Relaxed structures: F-43m GaP(110) on R-3m Ba3P2O8(0001)

5 cells of GaP(110) on 4 of Ba3P2O8(0001), with [001] along [1-210]; the film is strained by +2.6% and +0.5% in the plane and −0.8% along its normal. The learned potential PET-MAD placed the film on the substrate, for up to three pairs of terminations. DFT then relaxed up to 6 Å on each side of the interface, with the rest of the substrate held and the rest of the film rigid, and the same atoms of each slab alone.

The interface (36 Ba, 50 Ga, 96 O and 74 P atoms), relaxed in r2SCAN+rVV10:
256
Lattice="5.575 0 0 0 19.3125 0 0 0 53.76" pbc="T T F"
Ba 0.001 -0.001 7.126
Ba 2.788 4.827 7.126
Ba 0.001 9.655 7.126
Ba 2.788 14.483 7.126
O 2.78 0.162 7.553
O 1.535 2.342 7.559
O 4.044 2.331 7.561
O 5.567 4.99 7.553
O 1.256 7.159 7.561
O 4.322 7.17 7.559
O 2.78 9.818 7.553
O 1.535 11.998 7.559
O 4.044 11.987 7.561
O 5.567 14.646 7.553
O 1.256 16.815 7.561
O 4.322 16.826 7.559
P 2.786 1.609 8.096
P 5.573 6.437 8.096
P 2.786 11.265 8.096
P 5.573 16.093 8.096
O 2.785 1.602 9.639
Ba 0.001 3.222 9.597
O 5.572 6.43 9.639
Ba 2.788 8.05 9.597
O 2.785 11.258 9.639
Ba 0.001 12.879 9.597
O 5.572 16.086 9.639
Ba 2.788 17.707 9.597
O 0.001 -0.002 9.651
O 2.788 4.827 9.651
O 0.001 9.655 9.651
O 2.788 14.483 9.651
P 0 0 11.191
P 2.788 4.828 11.191
P 0 9.656 11.191
P 2.788 14.484 11.191
O 0 1.455 11.712
O 1.528 4.101 11.712
O 4.047 4.101 11.712
O 2.787 6.283 11.712
O 1.26 8.929 11.712
O 4.315 8.929 11.712
O 0 11.111 11.712
O 1.528 13.757 11.712
O 4.047 13.757 11.712
O 2.787 15.939 11.712
O 1.26 18.585 11.712
O 4.315 18.585 11.712
Ba 2.787 1.609 12.253
Ba 0 6.438 12.253
Ba 2.787 11.266 12.253
Ba 0 16.094 12.253
Ba 0 3.219 13.978
Ba 2.787 8.047 13.978
Ba 0 12.875 13.978
Ba 2.787 17.703 13.978
O 1.26 0.727 14.518
O 4.315 0.727 14.518
O 2.787 3.373 14.518
O 1.528 5.556 14.518
O 4.047 5.556 14.518
O 0 8.201 14.518
O 1.26 10.384 14.518
O 4.315 10.384 14.518
O 2.787 13.03 14.518
O 1.528 15.212 14.518
O 4.047 15.212 14.518
O 0 17.858 14.518
P 0 0 15.049
P 2.787 4.828 15.049
P 0 9.656 15.049
P 2.787 14.484 15.049
O 0 0 16.583
Ba 2.787 1.609 16.599
O 0 3.219 16.615
O 2.787 4.828 16.583
Ba 0 6.438 16.599
O 2.787 8.047 16.615
O 0 9.656 16.583
Ba 2.787 11.266 16.599
O 0 12.875 16.615
O 2.787 14.484 16.583
Ba 0 16.094 16.599
O 2.787 17.703 16.615
P 0 3.219 18.149
P 2.787 8.047 18.149
P 0 12.875 18.149
P 2.787 17.703 18.149
O 1.26 2.491 18.68
O 4.315 2.491 18.68
O 0 4.673 18.68
O 1.528 7.319 18.68
O 4.047 7.319 18.68
O 2.787 9.502 18.68
O 1.26 12.148 18.68
O 4.315 12.148 18.68
O 0 14.33 18.68
O 1.528 16.976 18.68
O 4.047 16.976 18.68
O 2.787 19.158 18.68
Ba 0 0 19.22
Ba 2.787 4.828 19.22
Ba 0 9.656 19.22
Ba 2.787 14.484 19.22
Ba 2.787 1.609 20.945
Ba 0 6.438 20.945
Ba 2.787 11.266 20.945
Ba 0 16.094 20.945
O 0.008 1.761 21.476
O 1.271 3.949 21.483
O 4.32 3.947 21.486
O 2.774 6.591 21.481
O 1.511 8.782 21.475
O 4.039 8.779 21.475
O 0.019 11.416 21.492
O 1.282 13.602 21.489
O 4.332 13.599 21.493
O 2.775 16.244 21.48
O 1.51 18.435 21.472
O 4.037 18.434 21.477
P 0.009 3.217 22.002
P 2.774 8.051 21.992
P 0.021 12.874 22.016
P 2.772 17.704 21.991
O 0.016 3.206 23.541
O 2.768 8.061 23.532
O 2.761 17.711 23.531
Ba 5.544 0.017 23.609
O 2.848 1.603 23.599
Ba 2.807 4.823 23.61
O 5.5 6.408 23.58
Ba 5.541 9.672 23.609
O 2.889 11.33 23.605
O 0.033 12.873 23.557
Ba 2.831 14.459 23.612
O 5.485 16.067 23.565
P 2.792 1.614 25.142
P 5.551 6.433 25.123
P 2.822 11.278 25.147
P 5.555 16.084 25.107
O 1.518 0.9 25.645
O 1.247 5.714 25.629
O 5.561 7.891 25.635
O 1.541 10.55 25.608
O 1.261 15.371 25.598
O 5.565 17.539 25.626
O 4.027 0.884 25.727
O 2.79 3.068 25.671
O 4.309 5.714 25.707
O 4.051 10.531 25.714
O 2.813 12.713 25.735
O 4.326 15.355 25.704
Ba 2.754 8.051 26.039
Ba 2.762 17.693 26.028
Ba 0.006 3.223 26.081
Ba 0.051 12.883 26.113
P 1.597 10.808 29.125
P 1.602 14.666 29.127
P 1.643 3.088 29.156
P 1.607 6.97 29.168
P 1.606 18.515 29.174
Ga 2.777 1.137 29.688
Ga 2.773 5.039 29.699
Ga 2.747 12.734 29.707
Ga 2.743 8.904 29.79
Ga 2.748 16.576 29.771
Ga 0.356 10.821 31.15
Ga 0.356 14.66 31.148
P 4.547 1.158 31.207
Ga 0.364 3.086 31.154
P 4.548 5.015 31.209
Ga 0.338 6.954 31.167
P 4.548 8.893 31.239
P 4.537 12.74 31.206
P 4.546 16.588 31.233
Ga 0.335 18.53 31.169
Ga 3.119 1.155 33.131
P 1.728 3.086 33.114
Ga 3.119 5.017 33.132
P 1.725 6.948 33.114
Ga 3.111 8.884 33.148
P 1.724 10.815 33.114
Ga 3.12 12.742 33.134
P 1.723 14.668 33.112
Ga 3.112 16.599 33.144
P 1.725 18.535 33.113
P 4.528 1.154 35.028
Ga 0.337 3.085 35.028
P 4.528 5.017 35.028
Ga 0.337 6.948 35.028
P 4.528 8.879 35.028
Ga 0.337 10.81 35.028
P 4.528 12.742 35.028
Ga 0.337 14.673 35.028
P 4.528 16.604 35.028
Ga 0.337 18.535 35.028
Ga 3.124 1.154 36.933
P 1.741 3.086 36.933
Ga 3.124 5.016 36.933
P 1.741 6.948 36.933
Ga 3.124 8.879 36.933
P 1.741 10.811 36.933
Ga 3.124 12.742 36.933
P 1.741 14.673 36.933
Ga 3.124 16.604 36.933
P 1.741 18.536 36.933
P 4.528 1.154 38.838
Ga 0.337 3.085 38.838
P 4.528 5.017 38.838
Ga 0.337 6.948 38.838
P 4.528 8.879 38.838
Ga 0.337 10.81 38.838
P 4.528 12.742 38.838
Ga 0.337 14.673 38.838
P 4.528 16.604 38.838
Ga 0.337 18.535 38.838
Ga 3.124 1.154 40.743
P 1.741 3.086 40.743
Ga 3.124 5.016 40.743
P 1.741 6.948 40.743
Ga 3.124 8.879 40.743
P 1.741 10.811 40.743
Ga 3.124 12.742 40.743
P 1.741 14.673 40.743
Ga 3.124 16.604 40.743
P 1.741 18.536 40.743
Ga 0.325 3.085 42.625
Ga 0.325 6.948 42.625
Ga 0.325 10.81 42.625
Ga 0.325 14.673 42.625
Ga 0.325 18.535 42.625
P 4.506 1.154 42.658
P 4.506 5.017 42.658
P 4.506 8.879 42.658
P 4.506 12.742 42.658
P 4.506 16.604 42.658
P 1.744 3.083 44.543
P 1.744 6.945 44.543
P 1.744 10.808 44.543
P 1.744 14.67 44.543
P 1.744 18.533 44.543
Ga 3.123 1.152 44.615
Ga 3.123 5.014 44.615
Ga 3.123 8.877 44.615
Ga 3.123 12.739 44.615
Ga 3.123 16.602 44.615
Ga 5.53 3.08 46.036
Ga 5.53 6.943 46.036
Ga 5.53 10.805 46.036
Ga 5.53 14.668 46.036
Ga 5.53 18.53 46.036
P 4.388 1.148 46.628
P 4.388 5.011 46.628
P 4.388 8.873 46.628
P 4.388 12.736 46.628
P 4.388 16.598 46.628

The strained slab of F-43m GaP(110) alone (50 Ga and 50 P atoms), relaxed in r2SCAN+rVV10:
100
Lattice="5.575 0 0 0 19.3125 0 0 0 30.72" pbc="T T F"
P 1.602 3.087 6.617
P 1.602 6.948 6.617
P 1.602 10.811 6.617
P 1.599 14.673 6.619
P 1.602 18.536 6.621
Ga 2.745 1.156 7.211
Ga 2.744 5.018 7.209
Ga 2.743 8.881 7.208
Ga 2.744 12.743 7.21
Ga 2.741 16.604 7.213
Ga 0.337 3.091 8.631
Ga 0.336 6.954 8.631
Ga 0.336 10.815 8.631
Ga 0.335 14.676 8.632
Ga 0.336 18.541 8.634
P 4.533 1.161 8.704
P 4.533 5.023 8.703
P 4.53 8.885 8.703
P 4.532 12.745 8.704
P 4.532 16.608 8.705
Ga 3.112 1.161 10.621
P 1.719 3.092 10.589
Ga 3.112 5.024 10.621
P 1.719 6.956 10.588
Ga 3.111 8.887 10.622
P 1.718 10.818 10.588
Ga 3.112 12.748 10.621
P 1.719 14.679 10.589
Ga 3.112 16.61 10.622
P 1.72 18.542 10.589
P 4.529 1.161 12.503
Ga 0.337 3.092 12.503
P 4.529 5.024 12.503
Ga 0.337 6.955 12.503
P 4.529 8.886 12.503
Ga 0.337 10.817 12.503
P 4.529 12.749 12.503
Ga 0.337 14.68 12.503
P 4.529 16.611 12.503
Ga 0.337 18.542 12.503
Ga 3.125 1.161 14.408
P 1.741 3.093 14.408
Ga 3.125 5.024 14.408
P 1.741 6.955 14.408
Ga 3.125 8.886 14.408
P 1.741 10.818 14.408
Ga 3.125 12.749 14.408
P 1.741 14.68 14.408
Ga 3.125 16.611 14.408
P 1.741 18.543 14.408
P 4.529 1.161 16.314
Ga 0.337 3.092 16.314
P 4.529 5.024 16.314
Ga 0.337 6.955 16.314
P 4.529 8.886 16.314
Ga 0.337 10.817 16.314
P 4.529 12.749 16.314
Ga 0.337 14.68 16.314
P 4.529 16.611 16.314
Ga 0.337 18.542 16.314
Ga 3.125 1.161 18.219
P 1.741 3.093 18.219
Ga 3.125 5.024 18.219
P 1.741 6.955 18.219
Ga 3.125 8.886 18.219
P 1.741 10.818 18.219
Ga 3.125 12.749 18.219
P 1.741 14.68 18.219
Ga 3.125 16.611 18.219
P 1.741 18.543 18.219
P 4.506 1.161 20.134
Ga 0.325 3.092 20.101
P 4.506 5.024 20.134
Ga 0.325 6.955 20.101
P 4.506 8.886 20.134
Ga 0.325 10.817 20.101
P 4.506 12.749 20.134
Ga 0.325 14.68 20.101
P 4.506 16.611 20.134
Ga 0.325 18.542 20.101
P 1.745 3.09 22.019
P 1.745 6.952 22.019
P 1.745 10.815 22.019
P 1.745 14.677 22.019
P 1.745 18.54 22.019
Ga 3.123 1.159 22.09
Ga 3.123 5.021 22.09
Ga 3.123 8.884 22.09
Ga 3.123 12.746 22.09
Ga 3.123 16.609 22.09
Ga 5.53 3.087 23.511
Ga 5.53 6.95 23.511
Ga 5.53 10.812 23.511
Ga 5.53 14.675 23.511
Ga 5.53 18.537 23.511
P 4.388 1.155 24.103
P 4.388 5.018 24.103
P 4.388 8.88 24.103
P 4.388 12.743 24.103
P 4.388 16.605 24.103
